Relaxed structures: amorphous SiO2/HfO2 with an oxide layer of 75% Mo and 25% Al

Each slab has the added oxide between SiO2 below and HfO2 above. Learned potentials melted, quenched and relaxed it. DFT then relaxed only its middle, for up to 12 steps.

A slab (Al2Hf24Mo6O117Si24), relaxed in r2SCAN:
173
Lattice="10.5 0 0 0 10.5 0 0 0 30" pbc="T T F"
O 3.506 0.895 5.058
O 6.03 0.002 5.185
O 0.724 1.404 5.208
O 8.492 1.073 5.286
O 3.828 8.836 5.497
Si 4.524 10.298 5.721
Si 2.151 1.126 5.941
Si 7.138 0.727 6.131
Si 9.848 1.529 6.066
O 7.426 4.479 6.114
O 1.508 7.546 6.059
O 4.62 3.964 6.17
O 1.972 4.996 6.267
O 9.909 5.659 6.348
O 9.697 3.078 6.472
Si 2.565 8.672 6.541
O 6.497 2.115 6.702
Si 0.924 6.165 6.732
O 1.912 10.171 6.663
O 2.488 2.455 6.837
Si 6.124 3.7 6.773
Si 3.104 3.962 6.838
Si 8.919 4.444 6.82
O 7.571 10.186 7.314
O 4.598 0.019 7.359
O 9.974 0.565 7.379
O 3.237 8.404 8.016
Si 8.942 10.105 8.197
O 6.092 4.233 8.316
O 3.309 4.565 8.303
O 0.801 6.593 8.302
O 8.658 4.427 8.439
O 9.435 8.549 8.431
Si 4.135 9.627 8.644
Si 10.375 7.5 9.288
Si 7.346 4.215 9.371
O 5.464 9.078 9.401
O 8.754 0.294 9.646
O 3.253 10.421 9.763
Si 3.512 4.51 9.869
O 0.913 8.473 10.116
O 7.21 2.789 10.154
O 3.917 3.013 10.332
O 9.636 6.7 10.435
O 4.668 5.483 10.467
O 7.423 5.313 10.573
O 2.169 4.919 10.72
Si 5.841 9.028 10.978
O 7.415 9.204 11.23
Si 8.537 10.368 11.181
Si 3.316 10.402 11.394
O 5.435 7.654 11.637
Si 0.706 8.912 11.643
Si 7.099 2.441 11.74
O 9.959 9.945 11.829
O 4.866 10.069 11.755
Si 3.994 2.615 11.905
Si 4.904 6.205 11.904
O 7.893 1.081 12.025
O 3.068 1.324 12.092
O 2.155 9.499 12.06
Si 7.588 5.171 12.188
O 5.556 2.399 12.263
Si 2.389 5.043 12.325
O 7.855 3.618 12.559
O 3.446 6.247 12.652
O 0.399 7.728 12.705
O 3.228 3.731 12.823
O 6.101 5.524 12.783
O 8.794 5.962 12.937
O 0.952 5.202 13.051
Si 10.323 6.349 13.24
O 9.558 1.823 14.264
O 8.387 8.467 14.343
O 3.315 9.507 14.745
O 4.165 1.772 14.917
O 10.308 6.64 14.934
O 0.576 9.25 15.119
O 4.241 6.771 15.412
O 6.847 0.982 15.512
Mo 10.413 2.192 15.649
O 0.479 3.884 15.586
Mo 9.524 8.527 15.569
O 1.252 0.966 15.834
Mo 2.333 9.823 16.04
O 4.685 4.062 16.277
Mo 4.164 2.164 16.53
O 8.762 9.9 16.638
O 2.233 5.493 16.698
Hf 0.095 5.617 16.672
Mo 4.004 5.707 16.669
O 8.846 4.808 16.875
Mo 7.136 0.279 17.004
O 3.439 0.386 17.093
O 9.275 2.111 17.052
O 9.485 7.456 17.142
O 2.302 8.368 17.134
O 2.568 2.778 17.209
O 6.031 9.438 17.181
O 5.967 6.186 17.354
Al 7.378 5.153 17.631
O 5.665 1.81 17.678
O 3.84 6.323 18.599
O 7.79 0.986 18.759
O 0.586 6.418 18.762
O 0.478 3.818 18.917
O 7.213 3.78 18.859
O 7.817 6.311 18.928
Hf 5.879 7.633 18.852
O 0.545 1.3 18.979
Hf 9.335 2.373 19.144
O 4.165 8.791 19.12
O 7.596 8.794 19.121
O 0.556 8.984 19.091
Hf 2.152 2.606 19.157
O 4.16 3.47 19.204
Hf 2.297 7.789 19.167
Hf 9.383 7.716 19.278
Al 5.784 2.65 19.384
O 2.605 0.986 20.305
O 5.709 1.065 20.288
Hf 4.056 5.094 20.448
O 5.75 6.287 20.42
Hf 0.572 5.169 20.464
Hf 4.181 10.215 20.549
Hf 7.572 10.315 20.488
Hf 0.596 10.406 20.484
Hf 7.574 5.088 20.557
O 2.347 6.29 20.637
O 9.292 1.05 20.725
O 9.217 3.754 20.827
O 9.406 6.322 20.798
O 2.239 3.772 20.909
O 2.326 9.021 20.94
O 5.901 3.753 20.984
O 5.892 9.07 21.019
O 9.341 9.053 20.953
O 0.588 4.927 22.611
O 4.073 4.928 22.611
O 7.577 4.927 22.607
O 0.586 10.179 22.614
O 4.081 10.177 22.618
O 7.585 10.178 22.62
O 0.587 2.401 22.813
O 4.084 2.401 22.811
O 7.589 2.402 22.808
O 0.581 7.653 22.806
O 4.08 7.652 22.812
O 7.582 7.651 22.803
Hf 2.335 3.518 23.099
Hf 5.834 3.517 23.093
Hf 9.338 3.516 23.095
Hf 2.331 8.769 23.099
Hf 5.832 8.769 23.102
Hf 9.333 8.769 23.098
Hf 0.587 0.93 24.202
Hf 4.086 0.932 24.202
Hf 7.587 0.934 24.202
Hf 0.581 6.183 24.196
Hf 4.078 6.179 24.196
Hf 7.58 6.182 24.191
O 2.337 2.081 24.629
O 5.838 2.081 24.622
O 9.336 2.082 24.629
O 2.331 4.889 24.573
O 5.828 4.888 24.561
O 9.331 4.891 24.562
O 2.327 7.332 24.626
O 5.833 7.329 24.624
O 9.328 7.331 24.623
O 2.333 10.138 24.574
O 5.835 10.139 24.575
O 9.34 10.138 24.572

A slab (Al2Hf24Mo6O117Si24), relaxed in r2SCAN:
173
Lattice="10.5 0 0 0 10.5 0 0 0 30" pbc="T T F"
O 4.682 3.587 5.138
O 3.889 1.062 5.222
O 7.399 4.626 5.25
O 5.248 6.187 5.215
O 4.439 8.883 5.312
O 2.062 2.992 5.574
Si 5.783 4.693 5.633
O 0.279 1.008 5.654
O 9.86 3.636 5.826
Si 3.622 2.554 5.861
O 8.658 9.953 5.911
O 9.553 6.292 5.984
Si 5.192 7.603 6.01
Si 4.602 10.347 6.019
Si 0.587 2.57 6.146
O 6.201 0.14 6.187
Si 8.778 4.847 6.15
O 6.732 8.081 6.287
O 0.325 8.695 6.421
Si 10.162 10.208 6.452
Si 7.301 9.563 6.689
Si 10.303 7.266 7.075
O 5.727 4.439 7.226
O 4.367 7.405 7.38
O 3.867 2.398 7.48
O 4.069 10.345 7.564
O 8.222 4.952 7.697
O 1.017 6.368 7.691
O 0.714 2.523 7.762
O 10.142 0.188 8.006
O 9.318 7.638 8.319
O 7.586 9.566 8.292
Si 6.739 4.906 8.383
Si 4.22 1.172 8.506
Si 10.347 1.604 8.773
O 8.832 2.192 8.901
Si 4.479 6.776 8.854
O 5.922 6.087 9.037
O 3.11 6.013 9.233
Si 1.49 6.208 9.249
Si 8.512 8.648 9.271
O 5.556 1.343 9.372
O 2.981 1.103 9.54
O 6.83 3.768 9.549
O 0.749 4.992 10.035
O 4.79 7.994 9.968
Si 8.046 2.884 10.122
O 1.05 7.514 10.072
O 0.473 1.699 10.228
O 7.516 7.784 10.211
O 9.628 9.358 10.237
Si 6.124 8.411 10.806
O 6.566 9.987 10.821
Si 5.702 0.871 10.938
O 8.97 3.932 10.924
Si 0.505 8.773 10.904
O 1.771 9.743 10.941
Si 2.841 0.432 11.007
O 7.586 1.694 11.197
Si 10.365 4.614 11.35
O 4.329 0.024 11.432
O 4.774 5.109 11.729
Si 0.725 1.917 11.828
O 5.327 2.208 11.911
O 2.256 1.484 12.089
O 0.639 3.488 12.217
O 10.014 5.858 12.3
O 6.077 7.998 12.386
O 0.099 8.386 12.418
O 10.153 0.973 12.53
Al 8.455 0.878 12.592
Mo 4.977 3.793 12.789
Si 9.931 7.172 13.233
O 7.701 9.992 13.272
Si 7.145 8.515 13.496
O 8.38 7.467 13.639
O 3.577 3.71 13.737
O 8.289 2.05 13.994
O 6.449 4.027 14.02
O 0.274 6.968 14.592
O 5.703 1.622 14.915
O 6.249 8.468 14.905
Mo 7.045 2.617 15.07
O 3.172 7.967 15.161
O 2.047 2.293 15.912
Mo 4.672 8.658 15.854
O 5.09 5.575 16.007
Hf 1.563 7.003 16.082
O 2.312 5.173 16.229
O 4.376 10.279 16.154
O 7.808 1.162 16.542
O 10.318 3.829 16.641
O 7.277 3.85 16.598
O 10.143 9.955 16.702
Mo 1.596 3.612 16.834
O 4.485 3.26 17.308
Mo 5.592 4.696 17.34
O 10.492 6.542 17.359
Mo 8.682 10.39 17.433
O 4.844 7.93 17.466
Hf 8.988 5.172 17.552
O 7.187 6.041 17.791
O 2.109 7.934 17.823
O 7.787 8.881 17.801
O 2.123 3.321 18.544
O 4.955 5.67 18.84
O 2.599 0.702 18.958
O 8.879 3.769 18.955
O 8.923 0.703 19.073
Hf 4.002 2.053 19.113
O 6.057 3.511 19.148
O 5.817 0.982 19.186
O 2.143 5.905 19.214
Hf 3.662 7.341 19.156
Hf 0.613 7.349 19.296
O 9.161 6.389 19.364
Hf 7.228 7.512 19.37
Hf 7.546 2.316 19.646
O 5.395 8.35 19.918
O 0.017 9.13 19.978
O 2.467 8.395 20.326
O 7.811 9.054 20.514
O 3.858 3.421 20.617
Hf 1.929 10.283 20.572
Hf 2.121 4.598 20.698
Hf 5.58 4.745 20.726
Hf 5.857 10.147 20.702
O 0.389 3.683 20.798
Hf 9.286 4.787 20.753
Al 9.26 10.201 20.814
O 7.116 6.188 20.959
O 3.988 0.627 21.095
O 3.959 6.045 21.134
O 0.458 6.21 21.134
O 0.26 0.77 21.195
O 7.507 0.906 21.18
O 7.536 3.595 21.159
O 2.158 4.943 22.792
O 5.657 4.943 22.792
O 9.152 4.945 22.795
O 2.167 10.193 22.788
O 5.669 10.193 22.793
O 9.163 10.195 22.789
O 2.16 2.222 22.982
O 5.662 2.221 22.989
O 9.16 2.225 22.986
O 2.162 7.472 22.986
O 5.664 7.472 22.988
O 9.162 7.473 22.987
Hf 0.41 1.11 23.268
Hf 3.911 1.108 23.272
Hf 7.412 1.108 23.275
Hf 0.41 6.359 23.275
Hf 3.911 6.359 23.273
Hf 7.411 6.357 23.276
Hf 2.158 3.694 24.375
Hf 5.658 3.696 24.378
Hf 9.158 3.695 24.379
Hf 2.164 8.946 24.374
Hf 5.666 8.946 24.379
Hf 9.165 8.946 24.376
O 0.403 4.99 24.749
O 3.906 4.993 24.75
O 0.414 10.242 24.741
O 3.916 10.244 24.75
O 0.41 2.547 24.799
O 7.409 2.548 24.803
O 3.905 2.551 24.798
O 7.401 4.99 24.753
O 0.415 7.8 24.802
O 3.913 7.802 24.798
O 7.415 7.798 24.804
O 7.417 10.242 24.751

A slab (Al2Hf24Mo6O117Si24), relaxed in r2SCAN:
173
Lattice="10.5 0 0 0 10.5 0 0 0 30" pbc="T T F"
O 6.951 3.549 5.118
O 6.337 0.711 5.188
O 8.089 6.135 5.443
O 4.456 2.57 5.488
O 9.718 8.455 5.5
Si 6.037 2.273 5.629
O 7.079 8.586 5.67
O 1.895 8.942 5.652
O 0.237 0.528 5.795
Si 8.378 7.651 6.035
O 2.039 2.406 6.125
Si 7.242 4.876 6.09
Si 0.393 9.435 6.094
Si 6.135 9.835 6.109
O 3.613 6.975 6.179
O 4.548 9.423 6.159
O 5.799 5.492 6.484
Si 3.227 8.515 6.507
O 9.952 2.892 6.616
Si 0.662 1.818 6.701
Si 3.451 2.865 6.744
O 3.433 4.455 7.026
Si 4.321 5.8 7.05
O 6.229 2.314 7.227
O 8.01 4.345 7.435
O 8.595 7.397 7.623
O 6.647 10.227 7.606
O 0.296 9.447 7.707
Si 8.977 3.139 7.898
O 2.76 8.645 8.081
Si 6.831 1.205 8.227
O 3.767 2.085 8.161
O 0.946 1.65 8.312
O 8.358 1.677 8.33
O 4.397 6.359 8.546
Si 1.286 8.733 8.768
O 0.512 7.299 8.945
Si 9.357 7.36 9.058
O 9.811 3.389 9.282
Si 4.626 2.438 9.508
O 5.968 1.502 9.552
O 4.853 4.037 9.609
Si 0.564 2.406 9.697
Si 4.335 5.539 9.93
O 8.899 6.072 9.95
O 8.889 8.675 9.952
O 1.643 3.48 10.224
O 1.417 9.456 10.16
O 2.847 5.686 10.533
O 3.857 2.022 10.842
O 0.469 1.28 10.875
O 5.318 6.202 11.002
Si 1.783 4.712 11.256
Si 1.223 10.418 11.431
Si 9.343 5.867 11.521
O 6.73 8.303 11.483
Si 8.342 8.577 11.485
O 0.389 5.438 11.573
O 2.728 0.098 12.005
Si 3.982 1.083 12.13
O 6.443 3.155 12.056
Si 5.762 7.205 12.167
O 9.129 7.344 12.189
O 8.449 4.787 12.336
O 5.401 0.419 12.404
O 8.348 9.958 12.366
O 0.358 9.704 12.572
O 2.37 4.235 12.677
O 4.533 8.002 12.924
Al 6.877 0.027 13.178
Mo 6.755 4.385 13.165
O 6.577 6.322 13.242
O 3.675 2.06 13.43
O 4.851 4.54 13.54
Si 3.495 3.72 13.697
Hf 9.827 10.492 14.073
O 0.87 1.257 14.169
O 7.909 0.99 14.278
O 6.319 9.316 14.373
Mo 4.59 8.826 14.614
O 3.368 10.087 14.624
O 7.135 3.616 14.73
O 9.107 8.69 14.961
Hf 2.45 1.569 15.244
O 2.963 3.5 15.188
O 4.181 7.392 15.549
Al 7.23 2.033 15.567
O 10.216 0.202 16.169
O 5.675 1.483 16.183
O 6.762 7.417 16.372
O 8.672 2.326 16.527
O 1.315 7.263 16.494
Mo 8.201 8.443 16.484
O 1.076 2.512 16.558
O 5.045 9.456 16.631
Si 4.813 0.496 17.144
O 3.163 0.702 17.081
Mo 10.213 1.688 17.231
O 7.791 9.955 17.344
Hf 4.953 7.426 17.544
O 3.43 6.047 17.736
O 9.02 7.475 17.699
Mo 1.885 6.931 18.034
O 3.377 8.428 18.447
O 0.428 0.556 18.601
O 7.231 2.027 18.699
O 0.869 5.622 18.738
O 5.144 0.66 18.753
O 9.983 2.812 18.808
O 5.888 5.946 18.755
O 8.188 4.786 18.977
O 0.993 8.43 19.004
O 6.112 8.475 19.041
Hf 2.244 10.13 19.074
Hf 7.674 6.925 19.421
Hf 7.346 10.492 19.419
O 2.497 1.484 19.845
Mo 8.067 3.209 19.773
O 8.533 8.876 19.905
O 8.759 1.102 20.336
O 4.246 3.41 20.406
Hf 0.249 1.713 20.498
Hf 5.082 5.183 20.54
Hf 4.344 1.464 20.582
Hf 0.195 5.07 20.616
O 9.244 6.556 20.59
O 3.908 6.74 20.678
Hf 10.353 8.373 20.676
Hf 4.877 8.456 20.705
O 3.556 9.928 20.681
O 6.722 3.57 20.978
O 0.896 10.22 20.987
O 1.299 3.423 21.107
O 9.341 3.448 21.092
O 6.522 6.815 21.11
O 6.187 10.365 21.051
O 1.159 6.806 21.155
O 0.023 1.585 22.725
O 5.271 1.586 22.732
O 0.023 5.086 22.726
O 5.272 5.085 22.732
O 0.023 8.585 22.727
O 5.273 8.585 22.731
O 2.55 1.58 22.927
O 7.798 1.581 22.927
O 2.55 5.081 22.925
O 7.799 5.081 22.926
O 2.551 8.581 22.923
O 7.801 8.58 22.927
Hf 1.438 3.331 23.21
Hf 6.686 3.331 23.215
Hf 1.437 6.83 23.209
Hf 6.687 6.831 23.215
Hf 1.438 10.33 23.21
Hf 6.687 10.329 23.216
Hf 4.023 1.579 24.316
Hf 9.275 1.58 24.311
Hf 4.022 5.08 24.316
Hf 9.274 5.08 24.312
Hf 4.022 8.579 24.314
Hf 9.275 8.579 24.313
O 0.07 3.332 24.682
O 2.877 3.331 24.738
O 5.319 3.332 24.689
O 8.13 3.331 24.738
O 0.071 6.833 24.684
O 2.877 6.83 24.737
O 5.318 6.833 24.689
O 8.129 6.83 24.74
O 0.07 10.334 24.683
O 2.878 10.33 24.738
O 5.318 10.332 24.688
O 8.13 10.33 24.739

A slab (Al2Hf24Mo6O117Si24), relaxed in r2SCAN:
173
Lattice="10.5 0 0 0 10.5 0 0 0 30" pbc="T T F"
O 7.549 8.555 5.053
O 9.002 6.321 5.234
O 10.416 8.448 5.19
O 5.518 10.246 5.397
O 6.22 2.295 5.585
Si 8.935 7.883 5.594
O 3.552 1.296 5.694
O 8.865 1.651 5.778
O 2.024 6.709 5.847
O 2.268 9.375 5.806
O 0.997 1.225 5.923
O 8.237 4.099 6.044
O 0.493 4.634 5.993
Si 5.123 1.172 6.075
Si 1.264 8.144 6.093
Si 6.49 9.203 6.132
Si 2.34 0.419 6.329
Si 7.66 2.62 6.297
Si 9.44 5.14 6.263
Si 10.136 1.412 6.748
Si 1.809 5.321 6.713
O 3.163 4.462 7.015
O 5.609 8.139 6.987
O 8.773 8.165 7.203
O 7.305 10.165 7.18
O 9.89 0.076 7.626
O 0.75 8.021 7.643
O 5.156 1.197 7.713
O 9.471 5.821 7.74
O 10.246 2.674 7.776
O 2.434 0.303 7.939
O 7.465 2.416 7.901
Si 8.641 9.618 7.905
O 1.423 5.681 8.266
O 5.323 3.706 8.413
Si 4.047 4.688 8.407
O 4.529 6.225 8.419
Si 0.167 6.698 8.439
Si 5.025 7.752 8.463
Si 6.013 2.256 8.61
O 3.753 8.69 8.88
Si 2.88 9.984 9.231
Si 10.464 2.714 9.481
O 6.214 7.899 9.546
O 8.318 9.498 9.478
O 1.542 2.951 9.696
O 3.479 4.527 9.904
O 10.303 6.806 9.969
O 1.503 9.668 10.01
O 3.837 0.434 10.086
O 6.014 1.84 10.168
O 9.766 4.078 10.225
O 10.229 1.262 10.287
Si 7.145 8.874 10.432
Si 2.306 3.897 10.768
Si 0.591 0.021 11.049
Si 5.149 0.702 10.972
Si 10.344 5.489 10.97
O 6.182 9.973 11.122
O 1.345 5.064 11.362
O 7.906 8.074 11.596
O 10.167 9.355 11.769
O 2.839 3.053 12.016
O 1.653 0.697 12.08
O 9.71 6.354 12.217
Si 9.382 7.993 12.267
O 4.472 1.092 12.386
Si 2.914 1.566 12.665
O 1.286 7.794 13.519
O 9.094 8.223 13.9
O 3.732 8.819 13.949
O 2.742 1.644 14.24
Mo 2.533 7.883 14.677
O 3.191 6.105 14.795
O 10.497 2.023 15.27
O 10.273 6.115 15.543
Mo 9.204 7.404 15.533
Al 1.731 1.904 15.558
O 7.838 1.577 15.738
O 7.574 6.734 15.932
O 1.803 8.871 16.094
O 5.422 2.914 16.238
Si 9.354 1.929 16.352
Hf 3.359 4.984 16.396
O 2.386 3.231 16.539
O 4.561 8.189 16.587
O 4.98 0.314 16.723
Mo 6.305 1.592 16.791
O 9.721 8.53 16.797
O 1.813 0.884 16.981
O 5.146 5.375 16.994
O 9.126 3.385 17.119
O 2.154 6.475 17.112
Al 6.626 6.135 17.285
O 9.633 0.746 17.48
O 7.135 9.932 17.467
Mo 5.423 9.169 17.666
Hf 0.876 9.701 17.681
O 6.491 7.606 18.315
O 7.018 1.895 18.409
O 7.82 5.353 18.376
Hf 2.245 2.261 18.561
O 2.597 4.551 18.659
Mo 9.251 4.252 18.799
Mo 2.413 6.363 18.904
Hf 8.294 0.243 18.981
O 1.673 8.199 19.024
O 0.15 2.867 19.081
O 10.382 5.624 19.23
O 4.669 9.526 19.233
O 1.739 0.277 19.254
O 4.096 2.165 19.262
O 4.077 6.737 19.268
O 9.898 9.495 19.496
Hf 7.06 7.233 20.26
O 8.678 3.735 20.351
O 7.358 9.412 20.388
O 1.977 2.496 20.717
O 6.053 5.661 20.736
O 8.858 1.025 20.761
O 2.01 6.133 20.759
Hf 1.916 9.515 20.814
Hf 0.01 2.398 21.108
O 8.833 7.282 21.075
Hf 3.948 2.328 21.226
Hf 0.049 6.161 21.273
Hf 5.002 9.706 21.338
O 3.308 0.327 21.437
Hf 4.226 6.193 21.383
O 3.421 8.267 21.386
Hf 9.307 9.509 21.405
O 3.94 4.285 21.608
O 0.549 0.449 21.802
O 5.73 0.982 21.839
O 5.889 7.868 21.843
O 0.565 8.14 21.802
O 0.349 4.296 21.885
O 4.615 2.592 23.481
O 9.867 2.595 23.471
O 4.616 6.089 23.48
O 9.868 6.088 23.47
O 4.62 9.589 23.479
O 9.871 9.587 23.47
O 1.895 2.583 23.672
O 7.142 2.588 23.676
O 1.895 6.083 23.675
O 7.144 6.086 23.676
O 1.897 9.584 23.669
O 7.145 9.586 23.671
Hf 0.785 0.833 23.954
Hf 6.032 0.836 23.964
Hf 0.781 4.334 23.957
Hf 6.03 4.338 23.966
Hf 0.784 7.833 23.955
Hf 6.033 7.837 23.964
Hf 3.365 2.583 25.065
Hf 8.62 2.587 25.058
Hf 3.367 6.083 25.065
Hf 8.621 6.085 25.059
Hf 3.367 9.583 25.062
Hf 8.621 9.585 25.056
O 4.663 0.836 25.436
O 9.915 0.839 25.424
O 4.66 4.338 25.439
O 9.913 4.339 25.432
O 4.662 7.835 25.436
O 9.915 7.835 25.427
O 2.22 0.831 25.486
O 7.475 0.836 25.486
O 2.22 4.331 25.488
O 7.473 4.336 25.489
O 2.22 7.835 25.486
O 7.474 7.838 25.487

A slab (Al2Hf24Mo6O117Si24), relaxed in r2SCAN:
173
Lattice="10.5 0 0 0 10.5 0 0 0 30" pbc="T T F"
O 5.884 4.93 5.101
O 6.747 2.186 5.187
O 7.482 9.965 5.253
O 4.007 6.961 5.386
O 6.456 7.503 5.399
O 4.28 2.982 5.55
O 2.08 8.963 5.594
O 2.395 1.121 5.669
O 1.597 6.34 5.723
Si 5.82 3.424 5.757
O 1.711 3.65 5.753
Si 5.43 6.338 5.829
Si 7.099 0.85 6.054
Si 2.645 7.499 6.075
O 8.898 7.745 6.112
Si 7.484 8.54 6.065
Si 2.865 2.581 6.19
O 9.919 5.189 6.173
Si 1.023 4.974 6.364
Si 1.762 10.338 6.424
O 0.201 0.15 6.753
O 5.765 0.5 6.954
Si 9.241 6.435 7.002
O 8.332 1.097 7.074
O 6.34 3.605 7.298
O 5.428 6.012 7.444
O 7.07 8.876 7.613
O 7.943 5.783 7.694
O 2.886 7.628 7.68
O 3.097 2.569 7.79
Si 9.657 0.679 7.884
O 2.472 10.2 7.868
O 1.308 4.886 7.966
Si 6.574 5.019 8.081
O 10.321 6.966 8.123
Si 6.027 9.979 8.204
Si 3.154 8.936 8.602
O 10.076 2.051 8.678
O 4.735 9.194 8.732
Si 0.565 5.841 9.041
O 9.513 10.05 9.075
O 6.66 0.34 9.397
Si 3.087 2.568 9.376
O 6.576 4.73 9.659
O 9.81 5.181 9.825
O 3.571 1.132 9.992
O 1.641 2.958 9.973
O 2.473 8.757 10.023
O 4.011 3.706 10.063
Si 0.205 2.297 10.162
O 1.66 6.202 10.155
Si 9.757 10.187 10.696
Si 6.873 0.81 10.919
O 0.335 0.876 10.882
O 7.055 2.429 10.981
Si 6.802 4.043 11.114
O 9.903 3.125 11.274
O 8.284 0.049 11.372
Si 9.626 4.707 11.363
O 0.211 9.039 11.388
Si 1.878 8.944 11.499
Si 3.883 0.846 11.576
O 5.477 0.429 11.723
Si 3.978 3.84 11.697
O 8.073 4.808 11.805
Si 1.734 6.033 11.772
O 5.498 4.286 12.059
O 2.831 10.179 12.114
O 2.889 4.951 12.176
O 3.67 2.324 12.291
O 0.254 5.49 12.252
O 2.075 7.534 12.316
O 5.123 7.997 13.301
Mo 4.687 8.608 14.799
O 9.224 2.834 14.944
O 5.227 10.358 14.977
O 2.906 8.479 15.052
O 7.994 6.684 15.196
O 6.75 1.862 16.033
O 5.402 7.649 16.133
Mo 8.486 2.178 16.304
O 4.264 5.134 16.629
O 9.224 0.631 16.744
Hf 5.202 0.695 16.815
Mo 8.562 6.793 16.77
Al 2.497 8.796 16.762
O 9.787 5.504 17.037
O 9.399 8.353 16.969
O 1.228 9.867 17.009
O 4.179 2.385 17.125
O 4.043 9.6 17.291
O 2.659 7.335 17.749
O 8.794 3.217 17.783
O 1.232 3.305 17.9
Mo 4.542 4.038 17.878
O 7.157 6.777 17.943
O 6.282 3.794 18.131
Hf 10.184 9.903 18.093
O 6.499 0.045 18.227
Hf 4.751 7.704 18.154
Al 10.242 4.37 18.356
O 4.883 5.943 19.131
O 0.625 1.005 19.282
Mo 1.745 2.412 19.376
O 3.359 4.06 19.361
O 0.694 5.49 19.44
O 8.564 9.234 19.439
O 3.291 1.464 19.488
O 0.503 8.633 19.527
O 8.578 5.173 19.559
Hf 7.676 3.193 19.75
O 6.077 8.335 19.712
O 3.533 8.367 19.74
Hf 1.802 7.156 19.774
O 8.544 1.236 19.912
O 10.118 3.325 19.896
Hf 6.902 6.368 20.044
Mo 7.104 10.409 19.997
O 6.198 1.761 20.203
O 6.311 4.471 20.61
Hf 4.369 5.027 21.116
Hf 9.867 5.229 21.141
O 5.59 10.216 21.124
O 1.533 2.722 21.159
Hf 9.644 8.642 21.191
Hf 4.343 1.344 21.262
Hf 10.116 1.73 21.375
O 0.301 6.956 21.387
Hf 4.575 8.48 21.382
O 2.927 6.561 21.475
O 8.301 6.772 21.523
O 5.49 6.685 21.579
O 7.91 9.903 21.643
O 10.428 10.345 21.641
O 8.594 3.268 21.697
O 3.228 10.214 21.73
O 4.001 3.215 21.817
O 1.219 1.481 23.255
O 6.47 1.478 23.257
O 1.215 4.968 23.265
O 6.466 4.968 23.259
O 1.217 8.467 23.255
O 6.468 8.469 23.253
O 3.743 1.471 23.446
O 3.739 8.465 23.443
O 8.993 1.475 23.453
O 3.74 4.967 23.459
O 8.991 4.972 23.462
O 8.991 8.473 23.45
Hf 2.623 3.219 23.745
Hf 7.875 3.222 23.747
Hf 2.623 6.716 23.744
Hf 7.875 6.721 23.742
Hf 2.628 10.219 23.732
Hf 7.878 10.223 23.74
Hf 5.209 1.468 24.836
Hf 10.463 1.472 24.84
Hf 5.211 4.966 24.842
Hf 10.459 4.971 24.848
Hf 5.208 8.466 24.832
Hf 10.459 8.472 24.837
O 1.251 3.218 25.219
O 6.499 3.22 25.216
O 1.25 6.723 25.216
O 6.499 6.72 25.208
O 1.251 10.223 25.199
O 6.499 10.219 25.204
O 4.06 3.214 25.271
O 9.312 3.221 25.276
O 4.061 6.721 25.268
O 9.31 6.726 25.27
O 4.061 10.216 25.257
O 9.312 10.222 25.268
